Relaxed structures from a DFT study of an interstitial O2 molecule in amorphous In-Ga-Zn oxide (In:Ga:Zn = 10:1:1)

They can include metastable forms and reference structures, such as a clean host or a free molecule. Learned potentials proposed many of the starting structures, and made any amorphous part.

A periodic cell (Ga6In60O107Zn6, net moment 2 μB), relaxed in r2SCAN:
179
Lattice="13.3499 0 0 0 13.3499 0 0 0 13.3499" pbc="T T T"
O 11.02 8.55 0.046
O 3.569 3.503 0.119
O 7.366 3.71 0.116
In 10.365 12.858 0.305
O 9.857 5.823 0.421
O 11.655 11.131 0.425
O 7.423 6.434 0.53
O 7.612 7.653 0.523
Zn 0.576 0.501 0.59
In 7.573 1.543 0.609
O 0.367 4.1 0.706
O 6.183 9.865 0.723
In 4.001 1.49 0.911
In 12.19 2.693 1.035
In 2.224 5.028 0.988
O 0.76 9.172 0.972
O 3.974 12.634 1.056
O 1.399 12.204 1.21
O 5.533 5.35 1.439
In 12.761 7.495 1.375
Zn 13.327 10.954 1.539
O 4.189 7.946 1.687
O 8.676 10.494 1.705
In 5.669 11.673 1.732
In 10.413 9.559 1.771
O 7.19 13.154 1.816
O 5.43 2.413 2.216
Ga 9.716 6.176 2.2
O 1.219 6.723 2.212
In 2.346 8.625 2.22
O 13.218 1.325 2.305
O 10.2 13.135 2.329
In 6.908 4.159 2.37
In 7.294 9.032 2.503
O 7.981 2.325 2.618
O 11.011 3.384 2.562
O 2.853 1.551 2.696
O 11.528 6.247 2.658
O 9.213 7.898 2.705
O 3.177 4.955 2.901
O 12.023 8.99 2.955
In 2.793 12.535 2.976
In 4.755 6.463 3.089
In 8.599 12.037 3.142
O 8.633 5.132 3.295
O 2.898 10.372 3.304
O 12.834 11.794 3.307
In 11.845 0.273 3.533
In 6.413 1.012 3.531
O 6.693 10.777 3.473
O 6.507 7.444 3.574
O 4.899 12.775 3.56
In 4.043 3.159 3.671
O 0.693 3.934 3.72
In 9.557 2.753 3.885
In 12.14 4.589 3.903
In 1.225 1.94 3.975
O 5.62 4.644 4.116
In 1.672 5.845 4.149
O 3.052 7.691 4.149
Zn 11.627 7.458 4.275
O 9.84 10.857 4.458
In 11.87 10.54 4.574
O 10.365 1.029 4.833
In 8.112 6.803 4.787
Ga 3.309 9.385 4.848
O 7.646 13.079 4.769
O 2.103 13.308 4.846
O 13.042 6.225 5.01
O 5.361 1.999 5.065
O 13.014 1.188 5.176
In 5.882 11.778 5.201
O 2.777 2.649 5.359
O 10.909 3.766 5.397
O 8.161 2.818 5.498
O 10.12 6.718 5.506
O 7.908 8.71 5.656
O 11.988 8.774 5.777
O 4.754 10.028 5.801
In 6.307 3.698 5.873
Zn 3.85 1.014 5.973
O 2.186 5.487 6.113
O 2.164 9.996 6.159
In 8.991 0.525 6.303
In 8.988 10.43 6.315
In 0.69 12.964 6.333
O 7.433 5.484 6.404
O 12.743 11.339 6.364
O 4.577 12.707 6.554
In 11.874 2.198 6.689
In 9.284 4.132 6.701
In 0.341 9.432 6.84
Ga 10.769 7.763 6.861
In 6.279 8.939 6.894
In 0.295 5.77 7.013
O 7.018 10.966 6.975
In 2.926 3.818 7.097
O 4.714 7.577 7.082
O 9.927 12.086 7.259
In 3.534 11.107 7.405
O 13.129 3.753 7.47
O 5 4.266 7.452
O 9.931 2.159 7.552
O 7.537 0.481 7.719
O 1.052 7.648 7.726
O 9.951 9.143 7.725
O 12.749 0.552 7.786
O 3.769 1.912 7.943
In 5.915 6.104 7.987
O 11.89 6.807 7.983
O 1.889 12.348 8.072
O 9.405 5.047 8.482
In 3.011 7.783 8.47
In 11.542 11.678 8.512
O 7.171 8.125 8.688
O 12.986 9.909 8.717
In 6.714 12.231 8.703
O 7.221 3.098 8.809
O 2.132 4.764 8.785
O 2.924 9.824 9.095
O 4.689 11.903 9.148
In 3.188 0.249 9.214
In 5.202 2.907 9.229
In 8.578 1.509 9.255
In 0.485 3.637 9.475
Ga 13.277 0.739 9.569
In 10.84 5.864 9.625
O 4.378 6.751 9.623
In 9.007 9.216 9.576
In 13.076 7.926 9.679
Ga 8.215 4.431 9.794
O 6.756 5.505 9.819
O 1.6 1.549 9.858
In 1.113 10.956 9.914
O 7.795 10.921 9.98
O 10.157 0.353 10.096
O 12.389 2.244 10.136
O 12.894 12.373 10.059
O 12.697 5.349 10.225
O 10.555 10.677 10.231
O 1.655 7.373 10.344
O 7.186 0.275 10.383
O 10.993 7.848 10.465
O 4.421 1.25 10.592
In 6.412 7.433 10.58
In 2.93 5.621 10.721
Zn 9.174 12.196 10.697
O 9.089 3.035 10.771
O 4.362 3.944 10.905
In 4.158 10.613 10.851
O 2.543 12.026 11.05
O 9.292 5.612 11.117
O 5.657 9.229 11.336
O 0.162 9.536 11.294
O 1.462 4.074 11.359
Ga 5.758 0.265 11.512
In 10.884 1.771 11.477
O 8.291 8.524 11.458
In 2.793 2.475 11.604
In 11.603 10.072 11.936
O 5.538 11.867 12.018
In 7.233 10.495 12.184
In 13.046 4.912 12.257
O 5.558 6.562 12.26
In 9.808 7.317 12.255
In 1.503 8.182 12.357
O 3.149 9.489 12.468
O 8.976 11.691 12.541
O 11.335 3.599 12.62
In 9.268 4.105 12.674
In 5.345 4.566 12.84
O 2.728 6.377 12.786
O 13.148 6.894 12.788
O 2.267 1.012 12.993
O 5.755 1.354 12.981
Zn 2.641 12.286 12.981
O 12.114 0.848 13.134
O 9.451 1.409 13.124
In 4.769 8.306 13.127

A periodic cell (Ga6In60O107Zn6, net moment 2 μB), relaxed in HSE06:
179
Lattice="13.3499 0 0 0 13.3499 0 0 0 13.3499" pbc="T T T"
O 11.021 8.565 0.005
O 3.57 3.492 0.116
O 7.374 3.719 0.11
In 10.354 12.857 0.31
O 9.841 5.852 0.388
O 11.66 11.14 0.4
O 7.514 7.644 0.469
Zn 0.579 0.512 0.608
In 7.576 1.56 0.622
O 7.459 6.457 0.615
O 0.362 4.091 0.704
O 6.205 9.894 0.739
In 4.008 1.492 0.925
In 12.177 2.698 1.042
In 2.22 5.006 0.988
O 0.773 9.159 0.985
O 3.986 12.63 1.081
O 1.401 12.209 1.228
O 5.52 5.325 1.441
In 12.778 7.493 1.39
Zn 13.328 10.953 1.547
O 4.168 7.935 1.657
In 10.417 9.564 1.72
O 8.706 10.533 1.757
In 5.694 11.699 1.754
O 7.202 13.176 1.846
O 5.43 2.405 2.233
Ga 9.707 6.2 2.173
O 1.22 6.722 2.231
In 2.349 8.613 2.235
O 13.213 1.341 2.305
O 10.214 13.134 2.325
In 6.899 4.161 2.37
In 7.32 9.074 2.532
O 7.976 2.346 2.628
O 11.005 3.375 2.576
O 11.517 6.248 2.64
O 9.204 7.933 2.607
O 2.855 1.568 2.702
O 3.166 4.949 2.897
O 11.998 8.998 2.941
In 2.806 12.526 2.985
In 4.763 6.465 3.054
In 8.621 12.07 3.173
O 8.607 5.183 3.267
O 2.892 10.359 3.315
O 12.791 11.785 3.313
In 11.85 0.281 3.523
In 6.417 1.02 3.546
O 6.515 7.461 3.546
O 6.7 10.799 3.488
O 4.907 12.781 3.574
In 4.043 3.163 3.667
O 0.673 3.926 3.748
In 9.556 2.732 3.891
In 12.127 4.594 3.892
In 1.227 1.938 3.975
O 5.607 4.66 4.106
In 1.672 5.825 4.145
O 3.076 7.684 4.143
Zn 11.62 7.47 4.258
O 9.833 10.882 4.508
In 11.851 10.545 4.589
O 10.336 1.002 4.807
In 8.082 6.796 4.797
O 7.649 13.09 4.789
O 2.058 13.298 4.814
Ga 3.327 9.375 4.85
O 13.035 6.226 4.989
O 12.99 1.2 5.147
O 5.376 2.029 5.063
In 5.89 11.784 5.209
O 2.788 2.644 5.364
O 10.902 3.771 5.391
O 8.153 2.87 5.48
O 10.104 6.792 5.469
O 7.882 8.702 5.669
O 12.01 8.787 5.779
O 4.761 10.034 5.807
In 6.304 3.736 5.851
Zn 3.897 1.043 6.001
O 2.158 5.464 6.109
O 2.188 9.967 6.172
In 9.048 0.47 6.329
In 8.965 10.412 6.327
In 0.687 12.978 6.326
O 7.411 5.506 6.412
O 12.766 11.331 6.378
O 4.574 12.703 6.538
In 11.903 2.235 6.679
In 9.285 4.079 6.715
In 0.368 9.413 6.825
Ga 10.777 7.776 6.85
In 6.267 8.947 6.907
In 0.276 5.776 6.985
O 7.017 10.969 6.989
In 2.933 3.817 7.092
O 4.713 7.592 7.114
O 9.963 12.036 7.271
O 5.002 4.258 7.445
In 3.534 11.117 7.4
O 9.952 2.13 7.53
O 13.087 3.805 7.496
O 7.601 0.449 7.734
O 12.873 0.681 7.742
O 1.064 7.629 7.722
O 9.949 9.142 7.737
O 3.783 1.908 7.961
In 5.883 6.097 7.984
O 11.887 6.803 7.962
O 1.908 12.348 8.062
O 9.419 5.013 8.469
In 3.006 7.793 8.49
In 11.546 11.514 8.492
O 7.149 8.184 8.71
O 13.013 9.861 8.705
In 6.707 12.243 8.716
O 7.204 3.091 8.849
O 2.153 4.687 8.804
O 2.926 9.826 9.094
O 4.683 11.904 9.139
In 3.18 0.253 9.22
In 5.188 2.905 9.244
In 8.564 1.508 9.28
Ga 13.273 0.729 9.544
In 0.475 3.615 9.479
In 10.857 5.837 9.597
O 4.354 6.733 9.621
In 8.952 9.227 9.566
In 13.084 7.906 9.672
Ga 8.215 4.439 9.787
O 6.783 5.549 9.781
O 1.599 1.519 9.887
In 1.124 10.946 9.906
O 7.804 10.95 9.987
O 12.885 12.342 9.95
O 10.124 0.382 10.146
O 12.396 2.217 10.158
O 12.684 5.304 10.237
O 10.561 10.63 10.242
O 1.639 7.346 10.341
O 7.128 0.302 10.358
O 11.049 7.796 10.45
O 4.393 1.256 10.61
In 6.393 7.442 10.578
In 2.916 5.591 10.713
Zn 9.216 12.177 10.707
O 9.086 3.048 10.774
In 4.156 10.614 10.847
O 4.372 3.947 10.916
O 9.309 5.611 11.088
O 2.534 11.999 11.062
O 5.673 9.249 11.341
O 0.179 9.532 11.284
O 1.452 4.05 11.359
O 8.308 8.51 11.442
Ga 5.738 0.276 11.52
In 10.882 1.783 11.499
In 2.785 2.468 11.615
In 11.636 10.063 11.936
O 5.525 11.871 12
In 9.848 7.316 12.202
In 7.223 10.526 12.178
In 13.05 4.907 12.262
O 5.549 6.586 12.259
In 1.506 8.151 12.352
O 3.154 9.441 12.427
O 11.321 3.606 12.638
O 8.968 11.684 12.55
In 9.261 4.129 12.657
O 2.69 6.327 12.771
O 13.152 6.881 12.813
In 5.321 4.598 12.851
O 2.281 1.011 13.01
O 5.763 1.327 13.01
Zn 2.645 12.302 12.997
O 12.102 0.86 13.149
O 9.435 1.384 13.127
In 4.785 8.334 13.127

A periodic cell (Ga6In60O107Zn6, charge -1, net moment 1 μB), relaxed in r2SCAN:
179
Lattice="13.3499 0 0 0 13.3499 0 0 0 13.3499" pbc="T T T"
O 6.956 7.239 0.021
O 3.587 3.486 0.134
O 7.34 3.635 0.06
O 10.941 8.393 0.134
O 11.574 11.012 0.332
In 10.362 12.796 0.262
O 9.649 5.685 0.484
Zn 0.596 0.488 0.58
In 7.6 1.486 0.597
O 7.962 7.846 0.646
O 0.322 4.085 0.742
O 6.13 9.898 0.723
In 4.009 1.468 0.91
In 12.16 2.643 0.994
In 2.194 4.963 1.032
O 0.727 9.135 0.973
O 3.958 12.611 1.062
O 1.395 12.167 1.164
O 5.675 5.432 1.375
In 12.737 7.436 1.381
Zn 13.29 10.937 1.405
O 4.131 7.919 1.679
O 8.716 10.484 1.73
In 5.67 11.681 1.745
In 10.426 9.519 1.8
O 7.19 13.152 1.838
O 5.435 2.415 2.207
Ga 9.663 6.154 2.228
In 2.302 8.599 2.243
O 13.227 1.312 2.285
In 6.932 4.152 2.332
O 1.176 6.695 2.263
O 10.169 13.167 2.262
In 7.286 9.028 2.43
O 7.994 2.324 2.609
O 11.02 3.317 2.555
O 2.865 1.556 2.69
O 11.491 6.189 2.663
O 3.202 4.944 2.9
O 9.255 7.849 2.916
In 4.783 6.444 3.035
O 12.028 8.912 2.971
In 2.781 12.485 2.966
O 12.702 11.765 3.123
In 8.619 12.042 3.147
O 8.617 5.109 3.355
O 2.829 10.327 3.373
In 11.822 0.265 3.491
In 6.418 1.014 3.518
O 6.717 10.779 3.459
O 6.452 7.522 3.588
O 4.89 12.775 3.558
In 4.059 3.145 3.677
O 0.76 3.905 3.73
In 12.195 4.526 3.835
In 9.555 2.76 3.903
In 1.238 1.892 3.982
O 5.637 4.638 4.081
O 3.06 7.641 4.142
In 1.698 5.837 4.175
Zn 11.598 7.393 4.293
In 11.896 10.491 4.488
O 9.874 10.915 4.486
In 8.089 6.882 4.729
O 10.328 0.998 4.772
O 7.65 13.097 4.769
O 2.043 13.274 4.784
Ga 3.322 9.306 4.887
O 13.019 6.182 5.001
O 5.421 2.019 5.073
O 12.986 1.181 5.181
In 5.896 11.779 5.184
O 2.807 2.62 5.375
O 10.991 3.746 5.381
O 8.263 2.984 5.562
O 10.042 6.546 5.671
O 7.958 8.738 5.669
O 11.879 8.726 5.782
O 4.765 10.05 5.768
In 6.364 3.743 5.856
Zn 3.938 1.05 6.027
O 12.927 11.252 6.109
O 2.155 5.493 6.153
In 9.018 0.518 6.303
O 2.229 9.74 6.307
In 9.04 10.444 6.335
In 0.677 12.962 6.329
O 7.39 5.596 6.379
In 9.386 4.516 6.527
O 4.567 12.691 6.541
In 11.869 2.197 6.721
Ga 10.717 7.741 6.916
In 6.285 8.947 6.857
In 0.271 9.424 6.86
O 7.044 10.975 6.949
In 0.229 5.748 7.005
O 4.69 7.603 6.966
In 2.931 3.816 7.106
O 9.958 12.097 7.293
O 5.019 4.254 7.418
In 3.521 11.075 7.395
O 13.161 3.73 7.488
O 9.966 2.037 7.551
O 7.519 0.477 7.695
O 12.743 0.501 7.813
O 0.964 7.611 7.751
O 9.893 9.112 7.768
O 3.793 1.886 7.941
In 5.876 6.136 7.935
O 11.836 6.787 8.031
O 1.889 12.341 8.049
In 2.971 7.784 8.364
O 9.484 4.976 8.491
O 7.092 8.14 8.678
O 12.938 9.927 8.737
In 6.686 12.228 8.662
O 2.211 4.721 8.829
O 7.208 3.069 8.851
In 11.32 11.961 8.851
O 2.906 9.801 9.107
O 4.679 11.863 9.124
In 3.218 0.208 9.213
In 8.611 1.511 9.189
In 5.195 2.905 9.217
In 0.523 3.679 9.498
O 4.368 6.739 9.458
Ga 0.02 0.751 9.562
In 8.93 9.241 9.581
In 10.813 5.904 9.723
In 13.105 7.894 9.687
O 1.667 1.55 9.848
Ga 8.228 4.407 9.75
O 6.784 5.513 9.765
In 1.067 10.937 9.905
O 7.71 10.921 9.977
O 10.182 0.243 10.064
O 12.436 2.236 10.111
O 12.705 5.374 10.23
O 12.928 12.432 10.161
O 1.706 7.356 10.349
O 7.244 0.255 10.389
O 10.438 10.695 10.365
O 4.46 1.213 10.575
In 6.33 7.381 10.568
O 11.002 7.878 10.588
O 9.166 2.99 10.704
In 3.061 5.676 10.796
In 4.116 10.549 10.84
Zn 8.951 12.279 10.794
O 4.372 3.891 10.902
O 2.527 12 11.024
O 9.252 5.57 11.143
O 0.158 9.495 11.295
In 10.932 1.739 11.43
O 1.484 4.068 11.381
O 8.237 8.526 11.41
O 5.619 9.166 11.352
Ga 5.777 0.227 11.496
In 2.82 2.472 11.595
In 11.541 9.79 11.902
O 5.069 6.428 12.004
O 5.488 11.833 11.963
In 7.16 10.452 12.2
In 13.089 4.922 12.265
In 9.559 7.25 12.403
In 1.488 8.158 12.371
O 3.144 9.454 12.486
O 11.362 3.584 12.581
O 8.73 11.848 12.634
In 9.266 3.988 12.652
O 13.086 6.901 12.777
In 5.371 4.536 12.854
O 2.543 6.327 12.854
O 2.281 0.999 12.976
O 5.768 1.27 12.996
Zn 2.655 12.264 12.953
O 12.115 0.797 13.105
O 9.48 1.44 13.084
In 4.772 8.231 13.142

A periodic cell (Ga6In60O107Zn6, charge -1, net moment 1 μB), relaxed in HSE06:
179
Lattice="13.3499 0 0 0 13.3499 0 0 0 13.3499" pbc="T T T"
O 6.996 7.3 0.026
O 3.597 3.48 0.124
O 7.355 3.63 0.05
O 10.956 8.4 0.108
O 11.572 11.012 0.317
In 10.341 12.77 0.285
O 9.628 5.73 0.458
Zn 0.591 0.498 0.6
In 7.603 1.502 0.614
O 7.981 7.92 0.609
O 0.338 4.049 0.723
O 6.124 9.929 0.732
In 4.012 1.474 0.924
In 12.152 2.645 1.028
In 2.195 4.955 1.009
O 0.738 9.118 0.988
O 3.96 12.615 1.081
O 1.39 12.171 1.169
O 5.68 5.408 1.373
In 12.752 7.43 1.396
Zn 13.289 10.932 1.408
O 4.105 7.891 1.638
In 10.434 9.506 1.769
O 8.75 10.498 1.791
In 5.684 11.711 1.755
O 7.202 13.17 1.859
O 5.443 2.41 2.218
Ga 9.663 6.171 2.21
O 13.219 1.316 2.304
In 6.933 4.155 2.341
O 1.183 6.684 2.267
In 2.308 8.586 2.25
O 10.166 13.171 2.272
In 7.287 9.065 2.414
O 7.997 2.345 2.631
O 11.014 3.303 2.592
O 2.869 1.59 2.692
O 11.489 6.178 2.656
O 3.197 4.936 2.877
O 9.252 7.862 2.897
In 4.784 6.442 2.997
O 12.012 8.91 2.968
In 2.786 12.467 2.965
O 12.635 11.753 3.11
In 8.633 12.057 3.179
O 8.594 5.157 3.335
O 2.837 10.311 3.369
In 11.818 0.267 3.497
In 6.422 1.017 3.526
O 6.442 7.547 3.53
O 6.717 10.8 3.454
O 4.893 12.786 3.564
In 4.06 3.147 3.673
O 0.745 3.889 3.75
In 9.553 2.741 3.943
In 12.189 4.518 3.852
In 1.24 1.88 3.988
O 5.62 4.656 4.066
O 3.071 7.635 4.132
In 1.701 5.812 4.158
Zn 11.612 7.393 4.288
In 11.881 10.491 4.496
O 9.875 10.949 4.545
In 8.068 6.93 4.684
O 1.952 13.248 4.711
O 10.302 0.974 4.77
O 7.646 13.103 4.784
Ga 3.332 9.299 4.885
O 13.023 6.17 4.997
O 5.465 2.06 5.069
O 12.963 1.196 5.184
In 5.899 11.776 5.177
O 2.836 2.596 5.383
O 10.982 3.761 5.4
O 8.285 3.095 5.582
O 10.035 6.602 5.658
O 7.919 8.754 5.653
In 6.376 3.802 5.829
O 11.905 8.728 5.786
O 4.769 10.055 5.766
Zn 4.038 1.096 6.076
O 2.15 5.446 6.123
O 12.974 11.229 6.075
In 9.053 0.435 6.332
O 2.252 9.739 6.309
In 9.023 10.418 6.348
In 0.662 12.966 6.319
O 7.365 5.671 6.353
In 9.383 4.65 6.47
O 4.564 12.686 6.513
In 11.861 2.211 6.733
In 0.303 9.416 6.849
Ga 10.753 7.757 6.921
In 6.27 8.959 6.859
In 0.25 5.734 6.992
O 4.677 7.625 6.994
O 7.042 10.979 6.952
In 2.953 3.81 7.096
O 9.965 12.048 7.32
O 5.035 4.257 7.408
In 3.515 11.092 7.385
O 13.117 3.752 7.513
O 9.997 1.898 7.571
O 7.543 0.457 7.714
O 0.995 7.586 7.719
O 12.785 0.543 7.805
O 9.857 9.078 7.766
In 5.844 6.149 7.925
O 3.822 1.892 7.965
O 11.853 6.783 8.029
O 1.906 12.363 8.027
In 2.969 7.806 8.382
O 9.516 4.93 8.464
O 7.057 8.2 8.683
O 13.015 9.863 8.738
In 6.675 12.232 8.662
O 2.199 4.661 8.818
O 7.195 3.057 8.915
In 11.238 12.026 8.93
O 2.921 9.81 9.106
O 4.671 11.879 9.111
In 3.22 0.211 9.219
In 8.614 1.518 9.192
In 5.19 2.916 9.234
In 0.501 3.655 9.502
O 4.336 6.721 9.464
Ga 0.034 0.739 9.558
In 8.887 9.282 9.562
Ga 8.238 4.415 9.725
O 6.821 5.56 9.7
In 10.824 5.889 9.698
In 13.105 7.903 9.672
O 1.676 1.531 9.861
In 1.066 10.919 9.916
O 7.697 10.948 9.98
O 10.157 0.237 10.113
O 12.924 12.412 10.12
O 12.449 2.196 10.163
O 12.665 5.289 10.257
O 1.668 7.33 10.34
O 7.232 0.267 10.401
O 10.44 10.659 10.358
O 4.449 1.218 10.589
In 6.34 7.39 10.553
O 11.062 7.83 10.598
O 9.186 3 10.705
In 3.027 5.646 10.767
In 4.113 10.547 10.836
O 4.369 3.898 10.903
Zn 8.867 12.333 10.853
O 2.518 11.977 11.027
O 9.255 5.582 11.11
O 0.163 9.494 11.314
O 1.478 4.051 11.372
O 8.245 8.505 11.367
O 5.622 9.168 11.354
Ga 5.764 0.234 11.506
In 10.924 1.74 11.47
In 2.817 2.47 11.601
In 11.551 9.798 11.894
O 5.476 11.833 11.94
O 5.132 6.432 12.004
In 7.136 10.446 12.202
In 13.075 4.891 12.271
In 9.591 7.268 12.357
In 1.481 8.126 12.364
O 3.142 9.399 12.44
O 11.321 3.576 12.634
In 9.25 4.04 12.625
O 8.739 11.757 12.651
O 2.566 6.297 12.821
O 13.118 6.856 12.82
In 5.362 4.548 12.86
O 2.291 1.007 12.988
O 5.774 1.246 13.024
O 9.437 1.326 13.045
Zn 2.65 12.291 12.96
O 12.099 0.813 13.14
In 4.763 8.215 13.119

A periodic cell (Ga6In60O107Zn6, charge -2), relaxed in r2SCAN:
179
Lattice="13.3499 0 0 0 13.3499 0 0 0 13.3499" pbc="T T T"
O 7.271 3.492 0.107
O 11.106 8.064 0.109
O 3.64 3.452 0.15
O 8.335 8.386 0.317
In 10.461 12.742 0.347
O 11.53 10.862 0.361
Zn 0.621 0.458 0.622
In 7.684 1.241 0.607
O 9.388 5.559 0.576
O 0.398 3.989 0.735
O 6.079 9.869 0.855
In 4.031 1.433 0.959
In 2.239 4.969 0.97
O 0.747 9.092 0.997
In 12.158 2.605 1.05
O 3.948 12.568 1.142
O 1.374 12.111 1.172
O 5.743 5.418 1.448
In 12.769 7.375 1.392
Zn 13.268 10.867 1.439
In 10.274 9.3 1.559
O 4.141 7.838 1.672
O 8.766 10.476 2.014
In 5.597 11.614 1.951
O 7.144 13.068 1.975
O 1.215 6.635 2.235
In 2.338 8.571 2.239
O 13.221 1.262 2.323
O 5.406 2.372 2.284
In 6.937 4.035 2.321
Ga 9.637 6.012 2.292
O 10.165 13.175 2.314
In 7.296 9.005 2.467
O 11.021 3.252 2.63
O 2.839 1.514 2.718
O 7.992 2.219 2.657
O 11.472 6.107 2.662
O 3.195 4.904 2.892
O 9.131 7.713 2.881
O 11.877 8.858 2.927
In 2.737 12.47 3
In 4.796 6.383 3.06
O 12.672 11.721 3.126
In 8.633 12.059 3.284
O 8.61 4.983 3.45
O 2.86 10.311 3.36
In 11.82 0.224 3.554
In 6.401 0.987 3.586
O 6.658 10.711 3.59
In 4.04 3.12 3.719
O 6.395 7.542 3.655
O 4.839 12.769 3.678
O 0.736 3.862 3.783
In 12.171 4.48 3.902
In 1.221 1.854 4.022
In 9.525 2.705 3.97
O 5.623 4.594 4.123
O 3 7.638 4.149
In 1.689 5.795 4.162
Zn 11.578 7.363 4.274
In 11.794 10.431 4.435
In 8.059 6.834 4.726
O 9.862 11.074 4.724
O 10.311 0.938 4.826
O 1.991 13.23 4.81
Ga 3.259 9.299 4.906
O 7.614 13.082 4.866
O 13.011 6.172 4.995
O 5.411 1.998 5.136
O 12.971 1.141 5.232
In 5.881 11.771 5.289
O 2.793 2.566 5.407
O 10.981 3.704 5.455
O 8.274 2.951 5.654
O 10.034 6.516 5.658
O 7.96 8.698 5.665
O 11.835 8.694 5.782
O 4.701 10.031 5.805
In 6.374 3.714 5.893
Zn 3.945 1.031 6.075
O 2.126 5.433 6.143
O 12.86 11.222 6.058
O 2.157 9.813 6.287
In 9.061 0.372 6.38
O 7.384 5.577 6.382
In 0.655 12.888 6.366
In 9.365 4.54 6.545
In 9.004 10.363 6.465
O 4.515 12.671 6.619
In 6.193 8.85 6.743
In 11.862 2.147 6.77
O 4.533 7.502 6.934
Ga 10.706 7.686 6.925
In 0.219 9.428 6.853
In 0.218 5.72 7.003
O 6.997 10.882 7.018
In 2.936 3.786 7.112
O 5.006 4.253 7.436
In 3.505 11.028 7.448
O 13.176 3.679 7.491
O 9.904 11.988 7.51
O 10.006 1.858 7.619
O 7.53 0.345 7.744
O 0.961 7.609 7.737
O 9.866 9.006 7.842
O 12.758 0.435 7.876
In 5.861 6.127 7.949
O 3.832 1.901 7.984
O 11.836 6.718 8.012
O 1.897 12.32 8.113
In 2.983 7.731 8.403
O 9.523 4.9 8.53
O 6.842 7.999 8.512
O 7.25 2.988 8.806
O 2.176 4.703 8.815
O 12.967 9.95 8.76
In 6.752 12.098 8.763
In 11.354 11.973 8.976
O 2.931 9.748 9.138
In 3.291 0.197 9.209
In 8.609 1.417 9.213
In 5.253 2.963 9.249
O 4.716 11.811 9.172
In 0.499 3.634 9.5
Ga 0.086 0.706 9.609
O 4.373 6.715 9.601
In 13.159 7.892 9.654
Ga 8.26 4.323 9.789
O 6.75 5.351 9.764
In 10.803 5.926 9.758
In 9.166 9.274 9.761
O 1.721 1.52 9.87
In 1.11 10.918 9.958
O 7.811 10.851 10.147
O 10.208 0.186 10.165
O 12.475 2.174 10.166
O 12.691 5.299 10.245
O 1.714 7.291 10.327
O 12.986 12.414 10.257
O 7.235 0.178 10.426
In 6.405 7.343 10.502
O 4.486 1.224 10.608
O 11.202 7.891 10.553
O 10.526 10.716 10.559
O 9.127 2.835 10.735
In 2.972 5.558 10.711
O 8.448 7.713 10.774
O 4.395 3.912 10.941
In 4.185 10.475 10.862
Zn 8.96 12.286 10.956
O 2.59 11.933 11.077
O 9.417 5.308 11.228
O 0.259 9.444 11.332
O 1.501 4.013 11.382
O 5.787 9.173 11.415
Ga 5.772 0.22 11.532
In 10.947 1.712 11.474
In 2.863 2.435 11.632
In 11.628 9.598 11.97
O 5.442 11.834 12.015
In 13.074 4.821 12.268
O 5.828 6.524 12.321
In 9.437 7.061 12.448
In 1.609 8.081 12.357
In 7.121 10.614 12.401
O 3.243 9.358 12.484
O 11.404 3.548 12.641
In 9.232 3.801 12.754
O 2.905 6.284 12.78
O 8.872 9.522 12.827
O 8.562 12.373 12.841
In 5.42 4.568 12.895
O 0.041 6.746 12.861
O 2.308 0.962 13.013
Zn 2.684 12.23 12.994
O 12.127 0.719 13.142
O 5.794 1.162 13.083
In 4.881 8.179 13.163
O 9.59 1.654 13.263
